Relaxed point defects in InAl4N5 (I-4)

Each is one defect in a periodic cell, named by the atoms that it adds and removes. Nearby atoms may have rearranged, and its site needn't be the most stable one. Unless it was free, the lattice is the bulk crystal's, which may come from another functional.

One interstitial H atom (Al16HIn4N20, net moment 0.9 μB), relaxed in r2SCAN with the lattice free:
41
Lattice="-0.0004 -7.1069 4.5054 7.1116 0.0203 4.5369 -7.0967 0.0046 4.5133" pbc="T T T"
Al 0.702 -2.168 2.275
Al -2.134 -0.693 2.255
N -0.771 -1.534 3.282
N -3.519 -0.009 3.381
N 2.027 -2.744 3.528
Al 1.339 -4.204 4.477
Al -1.363 -2.834 4.539
In 0.027 0.007 4.545
In 7.096 0 4.543
Al -4.229 -1.383 4.554
Al 2.888 -1.385 4.561
N 2.631 -5.364 5.299
N -2.737 -1.989 5.542
N 4.395 -1.96 5.537
N 0.029 -3.528 5.674
N -1.521 -6.296 5.789
N -5.551 -0.788 5.809
N 1.574 -0.777 5.795
Al 2.17 -6.428 6.84
Al -0.666 -4.924 6.79
In -3.532 -3.549 6.782
In 3.582 -3.52 6.833
Al 0.74 -2.147 6.815
Al -2.144 -0.683 6.792
N -6.311 -5.566 7.747
N 0.815 -5.536 7.802
N -0.771 -1.533 7.785
N 3.579 -7.092 7.931
N -1.975 -4.325 8.04
N 5.167 -4.312 8.105
N 2.013 -2.699 8.106
Al -2.765 -5.728 9.009
Al 1.416 -4.219 9.049
Al -1.36 -2.838 9.049
Al 4.278 -5.685 9.063
H -4.831 -6.098 9.2
N 2.788 -5.071 10.056
N 0.022 -3.531 10.187
N -1.527 -6.296 10.306
Al 2.191 -6.392 11.277
Al -0.691 -4.91 11.313
